Relaxed structures from a DFT study of an adlayer of atomic N on Al-terminated Al3Ti(110)

They can include metastable forms and reference structures, such as a clean host or a free molecule. Learned potentials proposed many of the starting structures, and made any amorphous part.

A slab (Al66NTi18), relaxed in rev-vdW-DF2 with the first 48 atoms held:
85
Lattice="10.842 0 0 -2.7105 12.9145 0 0 0 22.5" pbc="T T F"
Al 1.355 2.152 6
Al 4.066 2.152 6
Al 6.776 2.152 6
Al 9.487 2.152 6
Al -1.355 6.457 6
Al 1.355 6.457 6
Al 4.066 6.457 6
Al 6.776 6.457 6
Al -1.355 10.762 6
Al 1.355 10.762 6
Al 4.066 10.762 6
Al 6.776 10.762 6
Al 0 0 7.355
Ti 2.711 0 7.355
Al 5.421 0 7.355
Ti 8.132 0 7.355
Ti 0 4.305 7.355
Al 2.71 4.305 7.355
Ti 5.421 4.305 7.355
Al 8.132 4.305 7.355
Al 0 8.61 7.355
Ti 2.711 8.61 7.355
Al 5.421 8.61 7.355
Ti 8.131 8.61 7.355
Al 1.355 2.152 8.71
Al 4.066 2.152 8.71
Al 6.776 2.152 8.71
Al 9.487 2.152 8.71
Al -1.355 6.457 8.71
Al 1.355 6.457 8.71
Al 4.066 6.457 8.71
Al 6.776 6.457 8.71
Al -1.355 10.762 8.71
Al 1.355 10.762 8.71
Al 4.066 10.762 8.71
Al 6.776 10.762 8.71
Ti 0 0 10.066
Al 2.711 0 10.066
Ti 5.421 0 10.066
Al 8.132 0 10.066
Al 0 4.305 10.066
Ti 2.71 4.305 10.066
Al 5.421 4.305 10.066
Ti 8.132 4.305 10.066
Ti 0 8.61 10.066
Al 2.711 8.61 10.066
Ti 5.421 8.61 10.066
Al 8.131 8.61 10.066
Al 1.357 2.154 11.409
Al 4.068 2.152 11.406
Al 6.776 2.155 11.408
Al 9.483 2.157 11.412
Al -1.347 6.44 11.395
Al 6.768 6.442 11.394
Al 1.354 6.466 11.417
Al 4.068 6.465 11.416
Al -1.333 10.77 11.402
Al 1.361 10.764 11.401
Al 4.061 10.764 11.402
Al 6.755 10.77 11.402
Ti 2.715 -0.001 12.781
Ti 0.002 4.295 12.8
Ti 5.421 4.304 12.786
Ti 2.713 8.598 12.768
Ti 5.419 12.912 12.782
Al 0.001 0.069 12.89
Al 0.039 8.569 12.882
Al 5.385 8.568 12.878
Al 5.423 0.001 12.97
Al 2.715 4.287 12.973
Al 8.13 4.295 12.97
Ti 8.134 8.726 13.033
Al 4.073 2.148 14.063
Al 1.369 2.156 14.074
Al 6.77 2.151 14.063
Al 9.477 2.16 14.076
Al -1.333 6.424 14.065
Al 1.362 6.431 14.077
Al 4.061 6.429 14.076
Al 6.76 6.422 14.064
Al 1.398 10.723 14.051
Al 4.027 10.723 14.051
Al -1.215 10.969 14.159
Al 6.641 10.97 14.161
N 8.133 9.934 14.485

A slab (Al66NTi18), relaxed in rev-vdW-DF2 with the first 48 atoms held:
85
Lattice="10.842 0 0 -2.7105 12.9145 0 0 0 22.5" pbc="T T F"
Al 1.355 2.152 6
Al 4.066 2.152 6
Al 6.776 2.152 6
Al 9.487 2.152 6
Al -1.355 6.457 6
Al 1.355 6.457 6
Al 4.066 6.457 6
Al 6.776 6.457 6
Al -1.355 10.762 6
Al 1.355 10.762 6
Al 4.066 10.762 6
Al 6.776 10.762 6
Al 0 0 7.355
Ti 2.711 0 7.355
Al 5.421 0 7.355
Ti 8.132 0 7.355
Ti 0 4.305 7.355
Al 2.71 4.305 7.355
Ti 5.421 4.305 7.355
Al 8.132 4.305 7.355
Al 0 8.61 7.355
Ti 2.711 8.61 7.355
Al 5.421 8.61 7.355
Ti 8.131 8.61 7.355
Al 1.355 2.152 8.71
Al 4.066 2.152 8.71
Al 6.776 2.152 8.71
Al 9.487 2.152 8.71
Al -1.355 6.457 8.71
Al 1.355 6.457 8.71
Al 4.066 6.457 8.71
Al 6.776 6.457 8.71
Al -1.355 10.762 8.71
Al 1.355 10.762 8.71
Al 4.066 10.762 8.71
Al 6.776 10.762 8.71
Ti 0 0 10.066
Al 2.711 0 10.066
Ti 5.421 0 10.066
Al 8.132 0 10.066
Al 0 4.305 10.066
Ti 2.71 4.305 10.066
Al 5.421 4.305 10.066
Ti 8.132 4.305 10.066
Ti 0 8.61 10.066
Al 2.711 8.61 10.066
Ti 5.421 8.61 10.066
Al 8.131 8.61 10.066
Al 1.346 2.165 11.401
Al 4.049 2.188 11.416
Al 6.78 2.155 11.403
Al 9.489 2.158 11.408
Al 6.783 6.446 11.415
Al -1.345 6.461 11.412
Al 1.374 6.455 11.41
Al 4.081 6.467 11.412
Al 1.34 10.726 11.416
Al -1.364 10.754 11.403
Al 4.071 10.757 11.404
Al 6.777 10.756 11.408
Ti 2.727 0.003 12.772
Al 5.597 0 12.789
Ti 8.199 -0.001 12.772
Ti 0.004 4.321 12.777
Ti 5.423 4.252 12.813
Ti 8.132 8.598 12.776
Ti 2.716 8.656 12.815
Al 2.705 4.322 12.964
Al 8.133 4.308 12.968
Al -0.005 8.605 12.965
Al 5.425 8.599 12.974
Al -2.693 12.912 12.978
N 4.181 0.001 14.062
Al 6.845 2.148 14.067
Al 1.357 2.22 14.057
Al 9.52 2.155 14.057
Al 4.062 6.439 14.071
Al 6.768 6.447 14.068
Al 1.35 6.491 14.069
Al 9.478 6.455 14.067
Al -1.354 10.698 14.061
Al 4.134 10.764 14.067
Al 6.807 10.757 14.058
Al 4.08 1.971 14.213
Al 1.37 10.944 14.218

A slab (Al66N3Ti18), relaxed in rev-vdW-DF2 with the first 48 atoms held:
87
Lattice="10.842 0 0 -2.7105 12.9145 0 0 0 22.5" pbc="T T F"
Al 1.355 2.152 6
Al 4.066 2.152 6
Al 6.776 2.152 6
Al 9.487 2.152 6
Al -1.355 6.457 6
Al 1.355 6.457 6
Al 4.066 6.457 6
Al 6.776 6.457 6
Al -1.355 10.762 6
Al 1.355 10.762 6
Al 4.066 10.762 6
Al 6.776 10.762 6
Al 0 0 7.355
Ti 2.711 0 7.355
Al 5.421 0 7.355
Ti 8.132 0 7.355
Ti 0 4.305 7.355
Al 2.71 4.305 7.355
Ti 5.421 4.305 7.355
Al 8.132 4.305 7.355
Al 0 8.61 7.355
Ti 2.711 8.61 7.355
Al 5.421 8.61 7.355
Ti 8.131 8.61 7.355
Al 1.355 2.152 8.71
Al 4.066 2.152 8.71
Al 6.776 2.152 8.71
Al 9.487 2.152 8.71
Al -1.355 6.457 8.71
Al 1.355 6.457 8.71
Al 4.066 6.457 8.71
Al 6.776 6.457 8.71
Al -1.355 10.762 8.71
Al 1.355 10.762 8.71
Al 4.066 10.762 8.71
Al 6.776 10.762 8.71
Ti 0 0 10.066
Al 2.711 0 10.066
Ti 5.421 0 10.066
Al 8.132 0 10.066
Al 0 4.305 10.066
Ti 2.71 4.305 10.066
Al 5.421 4.305 10.066
Ti 8.132 4.305 10.066
Ti 0 8.61 10.066
Al 2.711 8.61 10.066
Ti 5.421 8.61 10.066
Al 8.131 8.61 10.066
Al 1.338 2.158 11.407
Al 4.091 2.157 11.406
Al 6.784 2.158 11.404
Al 9.483 2.159 11.407
Al 6.777 6.45 11.395
Al -1.352 6.45 11.402
Al 1.334 6.457 11.412
Al 4.086 6.458 11.41
Al -1.343 10.752 11.4
Al 1.362 10.758 11.4
Al 4.068 10.779 11.403
Al 6.758 10.771 11.417
Ti 0 4.298 12.792
Al 2.715 4.309 12.844
Ti 5.429 4.308 12.781
Al 5.428 8.611 12.839
Ti 5.428 12.901 12.768
Al 10.817 0.026 12.863
Al 0.001 8.613 12.853
Al 2.753 12.879 12.897
Ti 2.713 0.14 13.036
Al 8.133 4.307 12.984
Ti 2.714 8.468 13.003
Ti 8.137 8.747 13
Al 6.827 2.114 14.054
Al 9.437 2.127 14.065
Al 6.821 6.48 14.056
Al 9.452 6.476 14.062
Al 1.408 10.726 14.083
Al 4.039 10.722 14.07
Al 1.216 2.347 14.171
Al 4.234 2.354 14.17
Al 1.2 6.293 14.169
Al 4.229 6.277 14.172
Al -1.204 10.879 14.161
Al 6.628 10.921 14.185
N 2.73 1.352 14.503
N 2.721 7.265 14.498
N 8.12 9.917 14.521

A slab (Al66N3Ti18), relaxed in rev-vdW-DF2 with the first 48 atoms held:
87
Lattice="10.842 0 0 -2.7105 12.9145 0 0 0 22.5" pbc="T T F"
Al 1.355 2.152 6
Al 4.066 2.152 6
Al 6.776 2.152 6
Al 9.487 2.152 6
Al -1.355 6.457 6
Al 1.355 6.457 6
Al 4.066 6.457 6
Al 6.776 6.457 6
Al -1.355 10.762 6
Al 1.355 10.762 6
Al 4.066 10.762 6
Al 6.776 10.762 6
Al 0 0 7.355
Ti 2.711 0 7.355
Al 5.421 0 7.355
Ti 8.132 0 7.355
Ti 0 4.305 7.355
Al 2.71 4.305 7.355
Ti 5.421 4.305 7.355
Al 8.132 4.305 7.355
Al 0 8.61 7.355
Ti 2.711 8.61 7.355
Al 5.421 8.61 7.355
Ti 8.131 8.61 7.355
Al 1.355 2.152 8.71
Al 4.066 2.152 8.71
Al 6.776 2.152 8.71
Al 9.487 2.152 8.71
Al -1.355 6.457 8.71
Al 1.355 6.457 8.71
Al 4.066 6.457 8.71
Al 6.776 6.457 8.71
Al -1.355 10.762 8.71
Al 1.355 10.762 8.71
Al 4.066 10.762 8.71
Al 6.776 10.762 8.71
Ti 0 0 10.066
Al 2.711 0 10.066
Ti 5.421 0 10.066
Al 8.132 0 10.066
Al 0 4.305 10.066
Ti 2.71 4.305 10.066
Al 5.421 4.305 10.066
Ti 8.132 4.305 10.066
Ti 0 8.61 10.066
Al 2.711 8.61 10.066
Ti 5.421 8.61 10.066
Al 8.131 8.61 10.066
Al 1.358 2.163 11.408
Al 4.054 2.157 11.405
Al 6.787 2.184 11.407
Al 9.5 2.16 11.416
Al 4.054 6.428 11.4
Al 6.743 6.445 11.409
Al -1.343 6.454 11.41
Al 1.349 6.462 11.398
Al 4.106 10.743 11.403
Al -1.357 10.769 11.389
Al 1.324 10.76 11.406
Al 6.781 10.764 11.416
Al 5.251 0.036 12.799
Ti 8.115 0.02 12.756
Ti 5.416 4.247 12.825
Ti 0.003 4.322 12.771
Al 0.004 8.622 12.84
Al 5.412 8.561 12.833
Ti -0.075 12.91 12.772
Al 8.134 4.23 12.917
Al 2.702 4.315 12.983
Ti 8.117 8.457 13.002
Ti 2.708 8.807 13.033
Al 8.099 12.913 12.992
Al -1.437 10.745 14.046
N 6.648 0.055 14.092
Al 1.321 2.157 14.057
Al 3.981 2.161 14.074
Al 9.501 2.203 14.094
Al 1.392 6.49 14.058
Al 4.036 6.494 14.068
Al 6.749 10.679 14.092
Al 6.771 2.01 14.24
Al 6.636 6.237 14.176
Al -1.212 6.265 14.171
Al 1.158 10.937 14.163
N 8.127 7.268 14.494
N 2.749 10.066 14.486
Al 4.238 11.123 14.459

A slab (Al66N3Ti18), relaxed in rev-vdW-DF2 with the first 48 atoms held:
87
Lattice="10.842 0 0 -2.7105 12.9145 0 0 0 22.5" pbc="T T F"
Al 1.355 2.152 6
Al 4.066 2.152 6
Al 6.776 2.152 6
Al 9.487 2.152 6
Al -1.355 6.457 6
Al 1.355 6.457 6
Al 4.066 6.457 6
Al 6.776 6.457 6
Al -1.355 10.762 6
Al 1.355 10.762 6
Al 4.066 10.762 6
Al 6.776 10.762 6
Al 0 0 7.355
Ti 2.711 0 7.355
Al 5.421 0 7.355
Ti 8.132 0 7.355
Ti 0 4.305 7.355
Al 2.71 4.305 7.355
Ti 5.421 4.305 7.355
Al 8.132 4.305 7.355
Al 0 8.61 7.355
Ti 2.711 8.61 7.355
Al 5.421 8.61 7.355
Ti 8.131 8.61 7.355
Al 1.355 2.152 8.71
Al 4.066 2.152 8.71
Al 6.776 2.152 8.71
Al 9.487 2.152 8.71
Al -1.355 6.457 8.71
Al 1.355 6.457 8.71
Al 4.066 6.457 8.71
Al 6.776 6.457 8.71
Al -1.355 10.762 8.71
Al 1.355 10.762 8.71
Al 4.066 10.762 8.71
Al 6.776 10.762 8.71
Ti 0 0 10.066
Al 2.711 0 10.066
Ti 5.421 0 10.066
Al 8.132 0 10.066
Al 0 4.305 10.066
Ti 2.71 4.305 10.066
Al 5.421 4.305 10.066
Ti 8.132 4.305 10.066
Ti 0 8.61 10.066
Al 2.711 8.61 10.066
Ti 5.421 8.61 10.066
Al 8.131 8.61 10.066
Al 1.317 2.133 11.406
Al 4.091 2.124 11.384
Al 6.798 2.141 11.4
Al 9.481 2.165 11.428
Al -1.356 6.47 11.402
Al 1.331 6.503 11.418
Al 4.048 6.464 11.412
Al 6.802 6.474 11.398
Al -1.351 10.744 11.394
Al 1.376 10.769 11.405
Al 4.068 10.767 11.423
Al 6.783 10.77 11.418
Ti 0.045 4.326 12.736
Al 2.858 4.265 12.722
Ti 2.713 8.569 12.812
Ti 8.14 8.626 12.778
Ti 5.436 12.897 12.77
Al 8.212 4.27 12.908
Al 5.431 8.677 12.895
Al 8.105 12.841 12.879
Al 2.747 12.902 12.926
Ti 5.504 4.44 13.039
Al -0.003 8.638 12.956
Ti 2.717 0.168 13.069
Al 9.537 2.039 14.101
Al 6.903 2.095 14.07
Al 4.29 2.231 14.134
N 1.557 4.368 14.099
Al -1.298 6.495 14.055
Al 1.375 10.726 14.08
Al 6.781 10.748 14.099
Al -1.364 10.765 14.076
Al 4.062 10.76 14.091
Al 1.329 6.303 14.214
Al 3.995 6.72 14.196
Al 6.948 6.653 14.153
N 2.659 1.441 14.497
Al 1.202 2.545 14.492
N 5.445 5.638 14.506

A slab (Al66N3Ti18), relaxed in rev-vdW-DF2 with the first 48 atoms held:
87
Lattice="10.842 0 0 -2.7105 12.9145 0 0 0 22.5" pbc="T T F"
Al 1.355 2.152 6
Al 4.066 2.152 6
Al 6.776 2.152 6
Al 9.487 2.152 6
Al -1.355 6.457 6
Al 1.355 6.457 6
Al 4.066 6.457 6
Al 6.776 6.457 6
Al -1.355 10.762 6
Al 1.355 10.762 6
Al 4.066 10.762 6
Al 6.776 10.762 6
Al 0 0 7.355
Ti 2.711 0 7.355
Al 5.421 0 7.355
Ti 8.132 0 7.355
Ti 0 4.305 7.355
Al 2.71 4.305 7.355
Ti 5.421 4.305 7.355
Al 8.132 4.305 7.355
Al 0 8.61 7.355
Ti 2.711 8.61 7.355
Al 5.421 8.61 7.355
Ti 8.131 8.61 7.355
Al 1.355 2.152 8.71
Al 4.066 2.152 8.71
Al 6.776 2.152 8.71
Al 9.487 2.152 8.71
Al -1.355 6.457 8.71
Al 1.355 6.457 8.71
Al 4.066 6.457 8.71
Al 6.776 6.457 8.71
Al -1.355 10.762 8.71
Al 1.355 10.762 8.71
Al 4.066 10.762 8.71
Al 6.776 10.762 8.71
Ti 0 0 10.066
Al 2.711 0 10.066
Ti 5.421 0 10.066
Al 8.132 0 10.066
Al 0 4.305 10.066
Ti 2.71 4.305 10.066
Al 5.421 4.305 10.066
Ti 8.132 4.305 10.066
Ti 0 8.61 10.066
Al 2.711 8.61 10.066
Ti 5.421 8.61 10.066
Al 8.131 8.61 10.066
Al 1.334 2.161 11.406
Al 4.079 2.16 11.404
Al 6.776 2.156 11.405
Al 9.483 2.155 11.404
Al 4.068 6.448 11.398
Al -1.337 6.458 11.407
Al 1.349 6.453 11.402
Al 6.759 6.456 11.407
Al 1.343 10.748 11.4
Al -1.363 10.76 11.398
Al 4.086 10.772 11.419
Al 6.774 10.783 11.403
Ti -0.004 4.308 12.782
Ti 5.418 4.3 12.793
Al -0.003 8.616 12.845
Al 5.419 8.615 12.841
Ti 5.416 12.91 12.779
Al 5.443 0.023 12.86
Al 8.133 4.246 12.912
Al 2.706 4.369 12.903
Al 8.094 12.883 12.89
Ti 2.71 0.134 13.033
Ti 8.13 8.473 12.995
Ti 2.707 8.742 13.017
Al 6.813 2.113 14.072
Al 9.452 2.102 14.063
Al 1.375 6.488 14.07
Al 4.039 6.495 14.067
Al -1.405 10.725 14.079
Al 6.806 10.72 14.071
Al 1.208 2.357 14.165
Al 4.189 2.356 14.165
Al -1.224 6.279 14.163
Al 6.635 6.27 14.167
Al 1.209 10.885 14.163
Al 4.219 10.922 14.189
N 2.696 1.33 14.507
N 8.122 7.289 14.499
N 2.724 9.922 14.529

A slab (Al66N6Ti18), relaxed in rev-vdW-DF2 with the first 48 atoms held:
90
Lattice="10.842 0 0 -2.7105 12.9145 0 0 0 22.5" pbc="T T F"
Al 1.355 2.152 6
Al 4.066 2.152 6
Al 6.776 2.152 6
Al 9.487 2.152 6
Al -1.355 6.457 6
Al 1.355 6.457 6
Al 4.066 6.457 6
Al 6.776 6.457 6
Al -1.355 10.762 6
Al 1.355 10.762 6
Al 4.066 10.762 6
Al 6.776 10.762 6
Al 0 0 7.355
Ti 2.711 0 7.355
Al 5.421 0 7.355
Ti 8.132 0 7.355
Ti 0 4.305 7.355
Al 2.71 4.305 7.355
Ti 5.421 4.305 7.355
Al 8.132 4.305 7.355
Al 0 8.61 7.355
Ti 2.711 8.61 7.355
Al 5.421 8.61 7.355
Ti 8.131 8.61 7.355
Al 1.355 2.152 8.71
Al 4.066 2.152 8.71
Al 6.776 2.152 8.71
Al 9.487 2.152 8.71
Al -1.355 6.457 8.71
Al 1.355 6.457 8.71
Al 4.066 6.457 8.71
Al 6.776 6.457 8.71
Al -1.355 10.762 8.71
Al 1.355 10.762 8.71
Al 4.066 10.762 8.71
Al 6.776 10.762 8.71
Ti 0 0 10.066
Al 2.711 0 10.066
Ti 5.421 0 10.066
Al 8.132 0 10.066
Al 0 4.305 10.066
Ti 2.71 4.305 10.066
Al 5.421 4.305 10.066
Ti 8.132 4.305 10.066
Ti 0 8.61 10.066
Al 2.711 8.61 10.066
Ti 5.421 8.61 10.066
Al 8.131 8.61 10.066
Al 1.389 2.154 11.38
Al 4.075 2.155 11.41
Al 9.459 2.192 11.386
Al 4.082 6.437 11.41
Al 1.335 6.46 11.399
Al 6.774 6.452 11.401
Al 9.472 6.476 11.382
Al -1.361 10.735 11.405
Al 1.314 10.72 11.42
Al 4.093 10.732 11.395
Al 6.785 2.219 11.463
Al 6.76 10.719 11.464
Ti 8.127 0.025 12.739
Ti -0.007 12.886 12.737
Al 2.731 4.284 12.835
Ti 5.395 4.315 12.76
Ti 8.123 8.616 12.777
Al -2.585 12.896 12.769
Al 2.578 12.889 12.769
Al -0.038 8.571 12.878
Al 5.44 8.582 12.853
Ti 0.032 4.114 13.058
Ti 2.701 8.649 13.477
Al 8.034 4.022 13.62
Al 6.814 6.445 14.043
Al 9.41 6.395 14.03
N 9.613 0.019 14.087
Al 1.574 1.905 14.119
Al 4.059 2.246 14.058
Al -1.4 10.694 14.062
N 3.938 12.905 14.093
Al 4.221 6.244 14.204
Al 1.206 6.285 14.172
Al 1.169 10.999 14.203
Al 6.78 10.947 14.376
Al 6.5 1.828 14.527
N 0.088 2.884 14.495
Al 9.499 1.789 14.677
N 2.724 7.161 14.679
N 2.711 10.138 14.658
Al 4.244 11.118 14.66
N 7.996 2.692 14.965

A slab (Al66N6Ti18), relaxed in rev-vdW-DF2 with the first 48 atoms held:
90
Lattice="10.842 0 0 -2.7105 12.9145 0 0 0 22.5" pbc="T T F"
Al 1.355 2.152 6
Al 4.066 2.152 6
Al 6.776 2.152 6
Al 9.487 2.152 6
Al -1.355 6.457 6
Al 1.355 6.457 6
Al 4.066 6.457 6
Al 6.776 6.457 6
Al -1.355 10.762 6
Al 1.355 10.762 6
Al 4.066 10.762 6
Al 6.776 10.762 6
Al 0 0 7.355
Ti 2.711 0 7.355
Al 5.421 0 7.355
Ti 8.132 0 7.355
Ti 0 4.305 7.355
Al 2.71 4.305 7.355
Ti 5.421 4.305 7.355
Al 8.132 4.305 7.355
Al 0 8.61 7.355
Ti 2.711 8.61 7.355
Al 5.421 8.61 7.355
Ti 8.131 8.61 7.355
Al 1.355 2.152 8.71
Al 4.066 2.152 8.71
Al 6.776 2.152 8.71
Al 9.487 2.152 8.71
Al -1.355 6.457 8.71
Al 1.355 6.457 8.71
Al 4.066 6.457 8.71
Al 6.776 6.457 8.71
Al -1.355 10.762 8.71
Al 1.355 10.762 8.71
Al 4.066 10.762 8.71
Al 6.776 10.762 8.71
Ti 0 0 10.066
Al 2.711 0 10.066
Ti 5.421 0 10.066
Al 8.132 0 10.066
Al 0 4.305 10.066
Ti 2.71 4.305 10.066
Al 5.421 4.305 10.066
Ti 8.132 4.305 10.066
Ti 0 8.61 10.066
Al 2.711 8.61 10.066
Ti 5.421 8.61 10.066
Al 8.131 8.61 10.066
Al 1.374 2.185 11.362
Al 4.077 2.178 11.411
Al 9.454 2.186 11.389
Al 1.352 6.45 11.407
Al 4.067 6.452 11.404
Al 6.768 6.452 11.397
Al 9.475 6.472 11.387
Al -1.379 10.729 11.414
Al 1.337 10.722 11.411
Al 4.091 10.727 11.399
Al 6.755 10.725 11.442
Al 6.77 2.206 11.467
Al 0.078 0.076 12.695
Ti 5.398 4.322 12.741
Al 2.584 12.906 12.711
Ti 8.111 0.017 12.753
Ti 8.127 8.606 12.773
Al 2.74 4.341 12.899
Al -0.019 8.484 12.88
Al 5.455 8.541 12.878
Ti 0.025 4.133 13.033
Ti 2.728 8.731 13.037
Ti -0.035 12.765 12.984
Al 8.02 3.943 13.614
Al 9.445 6.331 14.049
Al 6.781 6.377 14.05
Al 1.59 2.051 14.075
Al 4.072 2.286 14.065
Al 1.362 6.407 14.108
Al 4.077 6.434 14.077
Al 1.268 10.652 14.126
N 3.878 12.795 14.108
N 6.947 12.865 14.098
Al -1.48 10.442 14.21
Al 6.751 10.892 14.268
N 0.039 2.906 14.491
Al 6.445 1.694 14.619
N 2.821 9.855 14.597
Al 4.24 10.991 14.562
N -0.168 11.69 14.558
Al 9.53 1.723 14.693
N 7.974 2.555 14.904

A slab (Al66N9Ti18), relaxed in rev-vdW-DF2 with the first 48 atoms held:
93
Lattice="10.842 0 0 -2.7105 12.9145 0 0 0 22.5" pbc="T T F"
Al 1.355 2.152 6
Al 4.066 2.152 6
Al 6.776 2.152 6
Al 9.487 2.152 6
Al -1.355 6.457 6
Al 1.355 6.457 6
Al 4.066 6.457 6
Al 6.776 6.457 6
Al -1.355 10.762 6
Al 1.355 10.762 6
Al 4.066 10.762 6
Al 6.776 10.762 6
Al 0 0 7.355
Ti 2.711 0 7.355
Al 5.421 0 7.355
Ti 8.132 0 7.355
Ti 0 4.305 7.355
Al 2.71 4.305 7.355
Ti 5.421 4.305 7.355
Al 8.132 4.305 7.355
Al 0 8.61 7.355
Ti 2.711 8.61 7.355
Al 5.421 8.61 7.355
Ti 8.131 8.61 7.355
Al 1.355 2.152 8.71
Al 4.066 2.152 8.71
Al 6.776 2.152 8.71
Al 9.487 2.152 8.71
Al -1.355 6.457 8.71
Al 1.355 6.457 8.71
Al 4.066 6.457 8.71
Al 6.776 6.457 8.71
Al -1.355 10.762 8.71
Al 1.355 10.762 8.71
Al 4.066 10.762 8.71
Al 6.776 10.762 8.71
Ti 0 0 10.066
Al 2.711 0 10.066
Ti 5.421 0 10.066
Al 8.132 0 10.066
Al 0 4.305 10.066
Ti 2.71 4.305 10.066
Al 5.421 4.305 10.066
Ti 8.132 4.305 10.066
Ti 0 8.61 10.066
Al 2.711 8.61 10.066
Ti 5.421 8.61 10.066
Al 8.131 8.61 10.066
Al 3.917 2.131 11.398
Al 9.342 2.111 11.403
Al 1.205 2.169 11.392
Al 6.627 2.17 11.406
Al 1.37 6.44 11.415
Al 4.053 6.511 11.405
Al -1.365 10.707 11.423
Al 4.059 10.694 11.413
Al 6.768 10.746 11.435
Al 1.369 10.794 11.441
Al 6.759 6.448 11.464
Al -1.35 6.536 11.456
Al 2.449 4.235 12.744
Ti 2.549 0.01 12.788
Al 10.604 0.045 12.773
Al 5.18 0.081 12.765
Al 7.865 4.22 12.809
Ti -0.189 4.265 12.797
Ti 5.229 4.297 12.809
Ti 2.65 8.598 12.847
Ti 8.128 8.552 12.823
Al 0.008 8.691 12.763
Ti 5.266 12.868 12.806
Al 5.379 8.575 12.973
N 3.827 1.396 13.242
N 9.249 1.352 13.228
N 1.1 2.928 13.237
N 6.515 2.903 13.242
N -1.143 7.283 13.373
N 9.227 4.229 14.121
N 3.75 4.361 14.094
Al 0.955 6.637 14.099
Al 1.177 10.617 14.146
Al 6.655 10.622 14.125
N -1.607 12.913 14.099
N 3.794 12.873 14.095
Al 3.882 6.357 14.199
Al 6.559 6.49 14.225
Al 3.919 10.882 14.232
Al -1.483 10.966 14.341
Al 9.124 6.059 14.732
Al 1.101 1.807 14.84
Al 6.511 1.78 14.834
Al 9.223 2.419 14.838
Al 3.794 2.522 14.836

A slab (Al66N9Ti18), relaxed in rev-vdW-DF2 with the first 48 atoms held:
93
Lattice="10.842 0 0 -2.7105 12.9145 0 0 0 22.5" pbc="T T F"
Al 1.355 2.152 6
Al 4.066 2.152 6
Al 6.776 2.152 6
Al 9.487 2.152 6
Al -1.355 6.457 6
Al 1.355 6.457 6
Al 4.066 6.457 6
Al 6.776 6.457 6
Al -1.355 10.762 6
Al 1.355 10.762 6
Al 4.066 10.762 6
Al 6.776 10.762 6
Al 0 0 7.355
Ti 2.711 0 7.355
Al 5.421 0 7.355
Ti 8.132 0 7.355
Ti 0 4.305 7.355
Al 2.71 4.305 7.355
Ti 5.421 4.305 7.355
Al 8.132 4.305 7.355
Al 0 8.61 7.355
Ti 2.711 8.61 7.355
Al 5.421 8.61 7.355
Ti 8.131 8.61 7.355
Al 1.355 2.152 8.71
Al 4.066 2.152 8.71
Al 6.776 2.152 8.71
Al 9.487 2.152 8.71
Al -1.355 6.457 8.71
Al 1.355 6.457 8.71
Al 4.066 6.457 8.71
Al 6.776 6.457 8.71
Al -1.355 10.762 8.71
Al 1.355 10.762 8.71
Al 4.066 10.762 8.71
Al 6.776 10.762 8.71
Ti 0 0 10.066
Al 2.711 0 10.066
Ti 5.421 0 10.066
Al 8.132 0 10.066
Al 0 4.305 10.066
Ti 2.71 4.305 10.066
Al 5.421 4.305 10.066
Ti 8.132 4.305 10.066
Ti 0 8.61 10.066
Al 2.711 8.61 10.066
Ti 5.421 8.61 10.066
Al 8.131 8.61 10.066
Al 4.013 10.828 11.331
Al 1.364 2.131 11.403
Al 4.078 2.115 11.439
Al 9.459 2.197 11.363
Al 6.804 6.421 11.407
Al -1.357 6.472 11.364
Al 1.34 6.502 11.388
Al 4.121 6.513 11.445
Al 1.29 10.739 11.398
Al 6.801 10.768 11.412
Al 6.749 2.218 11.454
Al -1.364 10.734 11.462
Al 2.563 4.343 12.708
Ti 5.317 4.365 12.701
Al 5.333 8.864 12.7
Al 5.303 0.049 12.843
Ti 8.102 8.54 12.809
N 5.341 10.876 12.829
Al -2.581 12.863 12.823
Ti 0.002 12.91 12.786
Ti 5.447 12.904 12.813
Al -0.058 8.585 12.914
Ti -0.053 4.139 13.02
Ti 2.624 8.492 13.381
Al 7.918 4.013 13.509
N 9.576 0.331 13.984
Al 9.298 6.305 13.991
N 3.833 4.181 14.102
Al 1.09 6.31 14.146
N 6.531 8.478 14.088
Al -1.45 10.706 14.14
Al 1.238 10.904 14.126
Al 1.525 1.863 14.164
Al 6.654 6.567 14.165
N 3.971 12.907 14.174
Al 4.074 2.293 14.322
N 2.873 10.083 14.403
N 0.144 3.006 14.514
Al 4.138 5.97 14.553
Al 4.389 11.104 14.606
Al 9.481 2.013 14.675
N 2.686 7.051 14.656
Al 6.472 1.746 14.81
Al 6.82 10.157 14.921
N 7.915 2.8 14.959
